Relaxed structures: amorphous Si71N23H6 at 2.285 g/cm³

A learned potential made each cell by melting and quenching, and DFT then relaxed it at 0 K.

A cell of the glass, at a fixed density (H6N24Si74), relaxed in r2SCAN+rVV10:
104
Lattice="12.0714 0 0 0 12.0714 0 0 0 12.0714" pbc="T T T"
Si 6.914 2.214 0.283
Si 1.995 5.622 0.292
N 3.84 11.301 0.267
Si 10.328 5.839 0.45
N 3.026 1.91 0.525
N 5.495 3.22 0.529
Si 2.666 7.9 0.532
Si 7.909 7.847 0.598
Si 2.478 0.28 0.697
N 5.309 5.932 0.669
Si 10.203 8.192 0.726
Si 7.015 5.616 1.032
Si 5.356 11.847 1.04
N 11.022 1.519 1.499
N 8.069 2.387 1.631
Si 4.258 2.493 1.569
Si 4.639 7.229 1.713
Si 6.392 8.926 2.021
N 6.234 10.681 2.02
N 4.951 1.034 2.203
Si 9.386 1.388 2.269
Si 7.847 3.949 2.529
Si 1.743 5.216 2.648
Si 9.771 5.294 2.649
Si 1.353 8.678 2.588
N 8.919 11.824 2.598
Si 10.972 8.848 2.797
Si 11.605 2.279 3.014
Si 2.059 12.017 3.005
Si 7.293 11.502 3.243
Si 3.178 3.551 3.41
Si 11.79 4.498 3.41
H 11.487 11.802 3.417
Si 10.234 11.011 3.521
Si 5.763 1.134 3.792
N 10.035 2.01 3.78
Si 9.587 7.234 3.911
Si 7.535 8.44 4.038
Si 1.682 1.884 4.115
Si 4.258 6.735 4.149
Si 1.937 7 4.112
Si 2.474 10.139 4.079
Si 6.542 3.345 4.419
Si 4.588 4.501 5.085
Si 8.069 10.397 5.174
N 9.743 11.005 5.213
Si 5.492 8.322 5.314
Si 9.898 2.273 5.546
Si 11.427 4.264 5.779
Si 4.599 0.53 5.86
Si 10.556 6.511 5.928
Si 0.701 7.622 6.107
Si 2.319 1.262 6.306
Si 1.461 9.882 6.307
Si 10.369 0.076 6.416
Si 7.721 2.88 6.402
Si 4.886 10.389 6.565
Si 0.575 11.924 7.04
Si 6.705 7.818 7.2
Si 7.084 10.132 7.254
Si 5.926 1.687 7.549
Si 4.542 3.689 7.536
Si 8.781 6.741 7.482
Si 0.86 4.491 7.719
Si 7.828 4.603 8.135
Si 3.09 10.017 8.129
N 9.857 11.839 8.078
Si 2.451 2.803 8.16
Si 1.479 6.814 8.173
N 10.46 2.378 8.582
N 0.383 0.236 8.774
Si 8.722 10.734 8.779
Si 9.78 3.777 9.031
Si 9.484 8.422 9.031
Si 10.822 0.835 9.123
N 6.115 1.063 9.092
Si 5.618 7.198 9.18
Si 5.682 4.862 9.289
Si 3.319 8.016 9.417
Si 11.524 5.192 9.466
Si 11.65 7.511 9.522
N 2.833 11.13 9.56
N 2.386 2.026 9.769
Si 1.697 0.365 9.886
N 8.109 11.272 10.248
Si 6.846 0.244 10.299
Si 7.669 7.665 10.358
H 5.149 10.203 10.426
H 0.226 7.984 10.777
N 10.647 0.83 10.856
Si 3.73 10.365 10.877
H 7.611 2.673 11.122
N 3.066 8.727 11.071
H 9.818 0.334 11.192
Si 8.355 5.588 11.218
Si 2.289 2.833 11.341
N 1.17 0.299 11.608
N 3.099 4.418 11.588
Si 0.046 4.626 11.601
N 0.556 2.95 11.735
Si 4.855 4.58 11.68
H 10.546 9.114 11.679
N 6.38 0.599 11.954
Si 11.811 1.393 11.99

A cell of the glass, at a fixed density (H6N24Si74), relaxed in r2SCAN+rVV10:
104
Lattice="12.0714 0 0 0 12.0714 0 0 0 12.0714" pbc="T T T"
Si 3.076 4.96 0.215
H 12.05 6.416 0.159
H 10.658 8.692 0.308
Si 6.201 2.973 0.517
Si 1.488 3.09 0.491
N 8.922 6.053 0.472
H 6.123 7.67 0.74
Si 9.688 1.232 0.856
H 1.119 9.794 0.86
Si 7.919 11.811 1.281
Si 11.596 3.943 1.64
Si 1.757 8.661 1.614
Si 3.149 1.729 1.678
Si 4.945 4.785 1.698
Si 6.034 6.887 2.016
Si 8.271 6.004 2.099
Si 6.806 1.564 2.283
Si 10.27 2.419 2.772
Si 12.035 7.609 2.819
Si 8.231 3.602 2.943
Si 9.529 7.845 2.943
Si 8.59 10.136 2.936
Si 3.184 9.722 3.313
Si 3.467 0.214 3.405
Si 0.19 5.266 3.507
Si 5.187 8.344 3.776
Si 5.805 0.271 4.024
Si 4.829 4.391 4.029
Si 10.328 10.938 4.368
Si 6.75 10.098 4.452
Si 3.466 2.428 4.566
Si 11.712 9.077 4.616
Si 10.663 1.162 4.7
Si 1.527 3.676 4.903
Si 6.926 3.79 4.868
Si 4.629 6.49 5.213
Si 9.91 7.656 5.236
Si 1.757 9.73 5.225
Si 10.816 5.516 5.354
N 2.926 6.542 5.573
Si 6.486 1.693 5.823
N 7.668 4.807 6.116
Si 8.833 1.627 6.166
Si 0.139 2.245 6.187
Si 9.238 4.064 6.392
Si 2.042 7.787 6.4
Si 2.224 5.213 6.511
Si 9.438 10.879 6.582
N 5.429 6.501 6.82
Si 7.246 10.089 6.845
Si 4.315 1.98 6.889
Si 0.231 6.355 6.984
Si 8.542 7.994 7.084
Si 7.06 6.006 7.214
Si 1.736 10.905 7.21
Si 3.771 11.93 7.72
Si 1.514 1.055 7.791
N 3.327 5.125 7.861
N 2.957 7.896 7.898
N 10.531 11.295 7.924
N 9.786 4.155 8.072
Si 4.186 6.651 8.061
Si 9.785 0.84 8.233
Si 11.07 2.914 8.185
N 1.081 9.882 8.543
Si 3.497 3.579 8.585
N 11.668 6.788 8.572
N 7.229 5.21 8.803
Si 10.158 7.676 8.876
Si 11.574 10.463 9.105
Si 2.251 8.747 9.231
H 6.888 9.12 9.194
Si 1.126 3.14 9.35
Si 8.916 4.919 9.341
N 4.989 6.937 9.566
H 1.152 5.023 9.663
N 10.632 9.129 9.758
N 9.299 6.543 9.874
Si 0.469 6.405 10.019
N 3.593 9.543 10.029
Si 3.85 11.262 10.011
Si 6.216 5.783 10.138
Si 8.438 0.744 10.154
Si 1.113 0.76 10.307
N 1.68 7.574 10.427
N 11.847 11.692 10.366
Si 4.554 4.059 10.635
Si 4.65 8.273 10.72
Si 6.835 9.306 10.682
N 2.697 0.282 10.763
N 9.359 4.046 10.809
N 0.981 2.402 10.955
N 5.06 11.842 11.141
Si 8.221 6.902 11.208
Si 6.768 11.526 11.241
N 5.021 2.527 11.319
Si 9.879 9.408 11.339
Si 10.314 11.779 11.323
N 11.599 6.025 11.398
N 8.285 8.632 11.386
Si 8.456 2.69 11.513
Si 4.041 1.095 11.693
Si 2.746 7.335 11.894
Si 10.248 5.057 11.989

A cell of the glass, at a fixed density (H6N24Si73), relaxed in r2SCAN+rVV10:
103
Lattice="12.0245 0 0 0 12.0245 0 0 0 12.0245" pbc="T T T"
Si 12.022 11.123 0.21
Si 6.806 9.083 0.262
N 5.446 10.161 0.336
Si 3.68 1.269 0.434
N 3.532 6.846 0.366
N 0.851 7.939 0.606
H 5.525 5.173 0.685
Si 5.193 6.592 0.846
Si 5.643 11.886 0.769
Si 2.55 8.231 0.865
N 10.148 8.509 1.217
Si 11.802 9.048 1.401
Si 9.214 0.984 1.598
H 9.118 10.748 1.635
N 7.36 8.937 1.912
Si 2.077 2.141 2.021
Si 8.776 3.308 1.961
Si 0.442 4.004 2.025
Si 0.828 0.19 2.123
Si 6.273 2.902 2.129
Si 8.969 9.384 2.161
Si 7.043 0.652 2.421
H 1.167 5.247 2.419
N 5.199 7.112 2.47
N 2.599 8.48 2.589
Si 6.31 8.274 3.095
N 0.02 9.303 3.13
N 2.023 11.275 3.085
Si 10.803 0.264 3.201
N 3.165 1.952 3.433
Si 3.957 7.886 3.413
Si 1.681 9.623 3.545
Si 10.521 3.728 3.616
N 4.994 9.224 3.729
N 9.286 9.458 3.848
Si 4.641 2.807 3.929
Si 10.836 10.122 4.143
Si 2.805 0.368 4.193
H 2.105 4.959 4.206
N 7.242 7.783 4.429
Si 7.215 0.219 4.779
N 4.547 4.361 4.764
Si 10.989 1.737 4.933
N 3.501 7.125 4.892
N 4.274 11.772 4.908
Si 8.028 9.213 5.006
Si 3.196 5.411 5.087
Si 5.127 10.245 5.078
N 6.872 10.537 5.112
N 1.93 9.468 5.29
Si 9.498 5.032 5.386
Si 7.449 6.371 5.444
Si 5.215 1.165 5.502
Si 1.059 0.742 5.756
Si 5.872 4.612 5.905
N 11.153 9.973 5.856
Si 8.896 1.296 5.998
Si 3.094 8.369 6.071
Si 0.768 10.423 6.334
Si 7.961 3.443 6.351
H 2.821 5.22 6.503
N 4.548 9.317 6.48
N 8.657 8.844 6.551
Si 11.198 5.463 7.018
H 1.62 6.918 7.077
Si 9.921 9.852 7.154
N 2.346 7.574 7.388
Si 7.591 7.667 7.374
Si 1.861 2.004 7.513
Si 4.381 1.857 7.624
Si 5.663 8.987 7.836
Si 0.685 4.015 7.897
Si 8.957 11.924 7.867
Si 5.155 4.012 8.218
Si 7.508 4.042 8.608
Si 0.625 9.953 8.746
Si 6.946 10.876 8.773
Si 2.114 8.213 8.984
Si 8.321 6.229 9.079
Si 10.698 6.463 9.066
Si 10.552 8.891 9.209
Si 5.251 0.446 9.321
Si 0.418 1.655 9.421
Si 10.057 1.182 9.599
Si 4.303 8.433 9.68
Si 1.197 3.751 10.203
N 1.663 7.042 10.226
Si 1.136 11.631 10.245
Si 8.435 2.738 10.323
Si 3.722 4.248 10.271
Si 3.376 11.85 10.649
Si 3.297 6.519 10.674
Si 8.366 10.141 10.69
Si 6.499 1.457 11.018
Si 8.005 6.561 11.342
Si 0.207 6.921 11.276
Si 3.907 9.791 11.548
Si 9.965 7.889 11.614
Si 9.844 11.892 11.573
Si 5.087 3.014 11.948
Si 9.218 4.4 11.919
Si 11.712 4.681 11.872
N 6.498 7.367 11.939

A cell of the glass, at a fixed density (H7N23Si73), relaxed in r2SCAN+rVV10:
103
Lattice="12.0027 0 0 0 12.0027 0 0 0 12.0027" pbc="T T T"
N 11.32 8.567 0.053
Si 5.872 2.539 0.179
N 0.396 11.258 0.479
N 9.616 10.877 0.585
Si 6.261 8.592 0.763
N 2.938 10.123 0.867
N 2.244 7.403 1.007
Si 9.657 3.521 1.069
H 5.428 7.379 1.095
Si 7.943 1.816 1.201
Si 2.437 4.018 1.19
Si 4.333 10.97 1.584
Si 4.676 3.626 1.822
Si 11.397 8.223 1.756
Si 2.26 8.892 1.899
N 5.677 9.888 1.894
Si 1.613 6.097 1.983
Si 8.227 7.817 2.018
Si 8.666 5.438 2.055
N 11.904 6.579 2.137
Si 0.364 11.054 2.241
N 9.758 8.706 2.268
Si 9.463 10.455 2.297
N 0.637 9.308 2.372
Si 1.598 2.806 3.04
Si 11.185 3.266 2.955
N 10.818 11.261 3.01
N 3.616 11.519 3.13
Si 10.755 5.674 3.153
N 7.983 10.952 3.171
Si 2.061 0.398 3.294
N 3.213 8.762 3.347
Si 7.939 0.77 3.395
Si 6.594 9.787 3.413
N 2.443 6.033 3.53
N 7.318 8.197 3.52
Si 5.274 3.745 4.043
Si 7.513 4.791 4.019
Si 3.717 10.179 4.242
Si 3.246 7.351 4.317
Si 9.991 1.759 4.36
Si 2.846 4.576 4.477
H 4.656 6.918 4.524
N 5.406 10.003 4.726
Si 7.693 6.972 4.752
Si 10.91 11.34 4.817
Si 6.347 1.761 5.007
Si 10.07 6.933 5.038
Si 1.301 11.562 5.354
Si 9.118 3.642 5.556
Si 9.992 9.242 5.638
N 2.544 10.289 5.56
H 3.536 0.57 5.661
N 2.596 7.552 5.95
H 2.373 3.008 6.34
Si 4.851 0.626 6.358
Si 5.817 10.444 6.433
Si 2.678 5.898 6.641
Si 10.366 5.341 6.702
Si 2.319 9.06 6.774
Si 7.627 2.537 6.923
Si 6.988 7.077 6.963
Si 7.826 9.365 6.979
Si 0.571 0.755 7.238
Si 10.473 11.745 7.246
Si 1.373 2.955 7.466
Si 11.132 9.506 7.628
Si 4.975 5.747 7.699
N 0.867 9.333 7.735
Si 0.528 5.121 7.76
Si 5.989 3.585 8.237
Si 8.799 0.959 8.329
Si 8.844 6.194 8.274
N 3.234 9.246 8.282
Si 4.634 1.67 8.459
Si 4.856 9.746 8.627
Si 10.039 8.101 9.122
Si 1.794 9.434 9.223
Si 1.364 0.502 9.39
Si 2.622 2.514 9.405
Si 8.04 9.304 9.362
Si 5.273 11.825 9.806
Si 7.635 11.572 9.877
H 11.783 1.05 10.012
Si 4.989 6.093 10.065
N 1.77 10.968 10.117
Si 10.18 1.621 10.187
Si 0.164 5.227 10.221
N 1.423 8.148 10.312
Si 6.042 8.364 10.299
H 10.974 10.559 10.343
Si 6.411 4.207 10.463
Si 8.484 5.366 10.48
Si 11.764 7.608 10.666
Si 10.283 3.891 10.815
N 3.338 5.938 10.751
Si 2.338 4.457 10.869
H 3.796 8.407 11.151
Si 2.685 7.457 11.32
Si 8.893 0.24 11.748
Si 11.073 10.299 11.791
Si 4.342 0.557 11.867
Si 2.035 11.22 11.852

A cell of the glass, at a fixed density (H6N24Si74), relaxed in r2SCAN+rVV10:
104
Lattice="12.0714 0 0 0 12.0714 0 0 0 12.0714" pbc="T T T"
Si 2.869 3.089 0.047
Si 10.766 5.7 0.027
Si 5.97 3.057 0.23
N 3.04 4.862 0.186
Si 1.743 11.149 0.313
N 4.712 7.208 0.432
Si 6.394 7.7 0.607
Si 6.967 11.76 0.743
Si 4.534 5.534 0.773
Si 10.56 7.859 0.911
Si 11.619 2.072 1.146
H 1.393 6.637 1.056
Si 9.046 10.818 1.336
Si 10.66 4.201 1.786
Si 1.798 2.342 2.003
N 6.188 3.004 1.961
Si 10.259 0.534 2.359
N 7.09 7.86 2.369
Si 8.877 8.604 2.445
Si 2.212 0.032 2.489
Si 6.545 1.355 2.468
N 4.83 5.433 2.497
Si 2.461 8.096 2.573
Si 0.064 7.8 2.746
H 6.524 8.632 2.758
Si 6.103 4.376 3.029
N 7.682 5.195 3.257
Si 11.948 5.408 3.41
Si 0.082 11.81 3.422
Si 1.908 4.191 3.516
Si 9.073 4.077 3.564
Si 3.495 6.026 3.567
Si 8.591 1.638 3.66
Si 7.602 6.8 3.921
N 8.892 7.967 4.109
Si 5.218 0.717 4.226
Si 11.891 9.663 4.258
H 7.645 10.874 4.287
N 5.685 4.072 4.686
Si 2.099 9.276 4.716
Si 3.373 11.364 4.697
Si 7.357 0.089 5.02
N 4.079 6.347 5.249
Si 4.729 2.743 5.348
Si 10.618 4.805 5.405
N 6.767 6.735 5.437
Si 0.042 0.811 5.502
N 10.61 9.898 5.484
Si 2.393 3.195 5.584
Si 5.525 5.469 5.703
Si 9.502 8.568 5.681
Si 2.297 0.869 6.06
Si 0.023 3.071 6.178
N 2.202 8.285 6.193
Si 3.726 7.546 6.501
N 5.056 8.77 6.471
Si 6.667 8.068 6.64
N 8.089 9.108 6.587
Si 11.131 11.167 6.653
Si 10.825 6.886 6.791
Si 4.59 10.463 6.765
Si 9.071 3.985 7.229
Si 6.589 11.922 7.201
N 5.394 4.899 7.338
Si 0.91 8.098 7.468
Si 5.214 3.139 7.571
N 2.88 0.668 7.725
H 11.967 2.872 7.665
Si 7.306 2.18 7.796
Si 8.061 10.31 7.968
N 3.682 6.892 8.146
H 1.864 4.823 8.151
Si 0.608 10.286 8.243
Si 9.179 6.128 8.354
Si 2.876 11.088 8.39
Si 9.815 11.737 8.496
Si 3.475 1.94 8.776
Si 4.86 5.754 8.754
Si 7.267 7.387 8.796
N 1.464 5.309 8.96
Si 2.182 6.916 9.079
Si 10.1 3.555 9.35
Si 8.789 1.569 9.465
H 4.158 4.797 9.634
N 6.183 6.347 9.69
Si 0.353 4.328 9.875
Si 7.826 9.3 10.08
Si 11.341 11.022 10.116
Si 1.642 2.439 10.229
Si 4.733 1.096 10.625
Si 9.114 5.271 10.569
N 2.429 7.265 10.834
Si 3.497 11.111 10.778
Si 7.1 1.307 11.108
Si 6.912 5.867 11.212
Si 0.392 0.735 11.313
N 0.243 5.332 11.307
N 4.362 9.63 11.29
Si 9.898 9.64 11.484
Si 6.088 9.805 11.69
N 4.44 2.356 11.855
Si 1.75 5.983 11.863
Si 3.453 8.274 11.945
N 5.875 4.758 12.033

A cell of the glass, at a fixed density (H6N24Si73), relaxed in r2SCAN+rVV10:
103
Lattice="12.0245 0 0 0 12.0245 0 0 0 12.0245" pbc="T T T"
Si 5.389 8.047 0.25
Si 3.934 0.952 0.403
Si 7.484 2.941 0.36
N 7.115 7.989 0.402
N 10.439 3.994 0.506
N 2.215 5.616 0.529
Si 3.955 5.42 0.582
N 4.83 9.598 0.769
Si 7.869 0.644 0.958
H 11.953 6.616 1.005
Si 11.912 3.364 1.205
N 4.717 6.791 1.27
H 4.308 4.217 1.355
Si 5.847 1.773 1.493
Si 0.893 11.217 1.601
Si 9.149 3.728 1.745
Si 9.764 7.128 1.689
H 11.623 2.058 1.842
Si 1.061 6.021 1.797
Si 7.763 8.195 2.013
Si 2.452 0.802 2.256
N 0.423 4.502 2.466
Si 4.342 9.469 2.48
Si 9.154 11.979 2.76
Si 2.092 9.603 2.928
H 2.976 4.48 3.046
Si 5.013 7.327 2.961
N 6.768 7.236 3.105
Si 11.181 10.902 3.096
Si 10.996 8.493 3.24
Si 9.535 5.388 3.339
Si 7.815 10.2 3.375
Si 1.159 7.553 3.622
Si 9.159 2.093 3.723
Si 5.364 2.427 3.671
Si 4.113 0.485 3.898
Si 5.577 10.677 3.972
Si 11.698 4.754 4.092
Si 3.437 3.696 4.221
Si 2.192 1.737 4.602
N 8.289 5.224 4.606
Si 7.17 6.565 4.627
Si 9.171 8.9 4.884
Si 7.201 2.007 5.09
Si 10.779 2.951 5.289
Si 1.873 10.241 5.309
Si 4.921 6.715 5.414
Si 11.797 11.349 5.385
N 8.155 7.671 5.581
Si 3.282 5.117 6.032
Si 0.3 1.464 6.215
Si 8.388 4.516 6.21
Si 0.945 5.932 6.195
N 7.191 3.28 6.303
Si 5.479 10.395 6.262
N 9.964 3.911 6.587
Si 1.609 8.316 6.711
Si 10.149 10.136 6.666
Si 6.826 0.251 6.781
Si 3.367 11.243 6.934
Si 7.867 7.348 7.248
Si 5.648 8.29 7.26
N 7.961 5.611 7.518
N 5.807 1.324 7.744
N 0.031 5.448 7.738
Si 6.281 3.005 7.754
Si 3.992 3.742 7.794
Si 4.042 1.301 8.007
Si 11.861 9.15 8.03
Si 10.833 4.22 8.103
Si 8.693 11.387 8.054
Si 11.766 2.066 8.604
Si 2.826 9.623 8.576
H 5.248 6.005 8.651
Si 9.487 8.294 8.698
N 11.102 7.814 8.974
N 7.358 3.342 9.091
Si 8.08 4.946 9.155
Si 0.177 6.465 9.167
H 1.54 7.038 9.22
Si 0.925 10.734 9.366
N 9.772 4.822 9.543
Si 5.055 9.195 9.528
Si 9.946 0.784 9.59
Si 7.472 10.013 9.633
Si 3.42 4.119 10.035
Si 5.545 6.208 10.087
N 8.542 8.647 10.105
Si 3.377 1.777 10.309
Si 7.88 2.071 10.254
N 7.297 6.06 10.259
N 0.021 5.533 10.637
N 5.101 7.798 10.602
Si 1.048 1.877 10.664
N 4.519 5.141 10.965
Si 6.959 11.893 11.004
Si 1.466 4.738 11.23
Si 10.421 5.19 11.209
Si 8.14 7.307 11.21
Si 11.968 11.866 11.18
Si 4.8 10.901 11.617
N 0.934 3.191 11.859
N 9.549 6.571 11.949
